Relaxed structures: Fm-3m RbF(100) on P63/mmc Al5C3N(0001)

3 cells of RbF(100) on 5 of Al5C3N(0001), with [001] along [1-100]; the film is strained by +3.0% and −0.9% in the plane and −0.1% along its normal. The learned potential PET-MAD placed the film on the substrate, for up to three pairs of terminations. DFT then relaxed up to 6 Å on each side of the interface, with the rest of the substrate held and the rest of the film rigid, and the same atoms of each slab alone.

The strained slab of Fm-3m RbF(100) alone (21 F and 21 Rb atoms), relaxed in r2SCAN+rVV10:
42
Lattice="0 5.7543 0 -8.3056 -2.8772 0 0 0 30.24" pbc="T T F"
Rb -4.956 -1.001 6.744
Rb -7.725 1.876 6.744
Rb -2.188 1.876 6.744
F -7.726 -1.002 6.797
F -4.957 1.875 6.797
F -2.188 4.752 6.797
Rb -7.724 -1.001 9.546
F -4.957 -1.001 9.516
F -7.726 1.876 9.516
Rb -4.955 1.876 9.546
F -2.188 1.876 9.516
Rb -2.187 4.753 9.546
F -7.723 -1.002 12.331
Rb -4.954 -1.002 12.331
Rb -7.723 1.875 12.331
F -4.954 1.875 12.331
Rb -2.186 1.875 12.331
F -2.186 4.752 12.331
Rb -7.723 -1.002 15.122
F -4.954 -1.002 15.122
F -7.723 1.875 15.122
Rb -4.954 1.875 15.122
F -2.186 1.875 15.122
Rb -2.186 4.752 15.122
F -7.723 -1.002 17.912
Rb -4.954 -1.002 17.912
Rb -7.723 1.875 17.912
F -4.954 1.875 17.912
Rb -2.186 1.875 17.912
F -2.186 4.752 17.912
Rb -7.714 -0.993 20.7
F -4.954 -1.001 20.73
F -7.723 1.876 20.73
Rb -4.945 1.884 20.7
F -2.186 1.876 20.73
Rb -2.177 4.761 20.7
F -7.725 -1.005 23.444
F -4.956 1.873 23.444
F -2.188 4.75 23.444
Rb -4.955 -1.002 23.496
Rb -7.724 1.875 23.496
Rb -2.187 1.875 23.496

The interface (50 Al, 30 C, 21 F, 10 N and 21 Rb atoms), relaxed in r2SCAN+rVV10:
132
Lattice="0 5.7543 0 -8.3056 -2.8772 0 0 0 51.84" pbc="T T F"
N -6.642 -0.003 6.659
N -3.32 -0.003 6.659
N -8.303 2.874 6.659
N -4.981 2.874 6.659
N -1.659 2.874 6.659
Al -6.643 -1.921 6.798
Al -8.304 0.956 6.798
Al -4.982 0.956 6.798
Al -1.66 0.956 6.798
Al -3.321 3.833 6.798
Al -6.643 -0.004 8.69
Al -3.321 -0.004 8.69
Al -8.304 2.873 8.69
Al -4.982 2.873 8.69
Al -1.66 2.873 8.69
C -6.642 -1.922 9.01
C -8.303 0.955 9.01
C -4.981 0.955 9.01
C -1.659 0.955 9.01
C -3.32 3.833 9.01
Al -6.644 -1.918 10.921
Al -4.983 0.959 10.921
Al -1.661 0.959 10.921
Al -3.322 3.836 10.921
Al 0 3.836 10.921
C -6.644 0 11.911
C -3.322 0 11.911
C 0 0 11.911
C -4.983 2.877 11.911
C -1.661 2.877 11.911
Al -4.983 -0.959 12.903
Al -6.644 1.918 12.903
Al -3.322 1.918 12.903
Al 0 1.918 12.903
Al -1.661 4.795 12.903
C -4.983 -0.959 14.819
C -6.644 1.918 14.819
C -3.322 1.918 14.819
C 0 1.918 14.819
C -1.661 4.795 14.819
Al -6.644 0 15.11
Al -3.322 0 15.11
Al 0 0 15.11
Al -4.983 2.877 15.11
Al -1.661 2.877 15.11
Al -4.983 -0.959 17.101
N -6.644 0 17.101
N -3.322 0 17.101
N 0 0 17.101
Al -6.644 1.918 17.101
Al -3.322 1.918 17.101
Al 0 1.918 17.101
N -4.983 2.877 17.101
N -1.661 2.877 17.101
Al -1.661 4.795 17.101
Al -6.644 0 19.091
Al -3.322 0 19.091
Al 0 0 19.091
Al -4.983 2.877 19.091
Al -1.661 2.877 19.091
C -4.983 -0.959 19.383
C -6.644 1.918 19.383
C -3.322 1.918 19.383
C 0 1.918 19.383
C -1.661 4.795 19.383
Al -4.954 -0.976 21.302
Al -6.644 1.88 21.3
Al -0.029 1.901 21.302
Al -3.311 1.955 21.3
Al -1.672 4.832 21.3
C -6.644 -0.011 22.29
C -3.308 0.004 22.294
C -0.017 -0.004 22.291
C -4.966 2.873 22.292
C -1.675 2.881 22.293
Al -6.644 -1.939 23.209
Al -4.911 0.944 23.267
Al -0.071 3.821 23.266
Al -1.739 0.997 23.378
Al -3.243 3.874 23.378
C -6.644 -1.902 25.135
Al -6.644 0.019 25.172
C -4.977 0.957 25.191
C -0.004 3.834 25.189
C -1.681 0.933 25.32
Al -8.295 2.877 25.284
Al -4.992 2.877 25.285
C -3.3 3.81 25.321
Al -3.373 -0.024 25.764
Al -1.607 2.853 25.764
F -3.625 -0.025 27.699
F -1.351 2.853 27.698
Rb -6.637 -0.098 28.233
Rb -0.978 -0.099 28.288
Rb -3.994 2.777 28.288
F -6.64 2.746 28.709
F -6.621 -0.09 31.127
Rb -3.877 -0.073 31.115
F -1.146 -0.07 31.142
F -3.792 2.807 31.139
Rb -1.059 2.805 31.116
Rb -6.622 2.794 31.263
Rb -6.609 -0.08 33.94
F -3.841 -0.08 33.94
Rb -1.072 -0.08 33.94
F -6.609 2.797 33.94
Rb -3.841 2.797 33.94
F -1.072 2.797 33.94
F -6.609 -0.08 36.731
Rb -3.841 -0.08 36.731
F -1.072 -0.08 36.731
Rb -6.609 2.797 36.731
F -3.841 2.797 36.731
Rb -1.072 2.797 36.731
Rb -6.609 -0.08 39.521
F -3.841 -0.08 39.521
Rb -1.072 -0.08 39.521
F -6.609 2.797 39.521
Rb -3.841 2.797 39.521
F -1.072 2.797 39.521
F -6.609 -0.079 42.339
Rb -3.832 -0.071 42.309
F -1.072 -0.079 42.339
Rb -6.6 2.806 42.309
F -3.841 2.798 42.339
Rb -1.063 2.806 42.309
Rb -6.61 -0.079 45.105
F -3.843 -0.082 45.054
Rb -1.073 -0.079 45.105
F -6.611 2.795 45.054
Rb -3.842 2.798 45.105
F -1.074 2.795 45.054
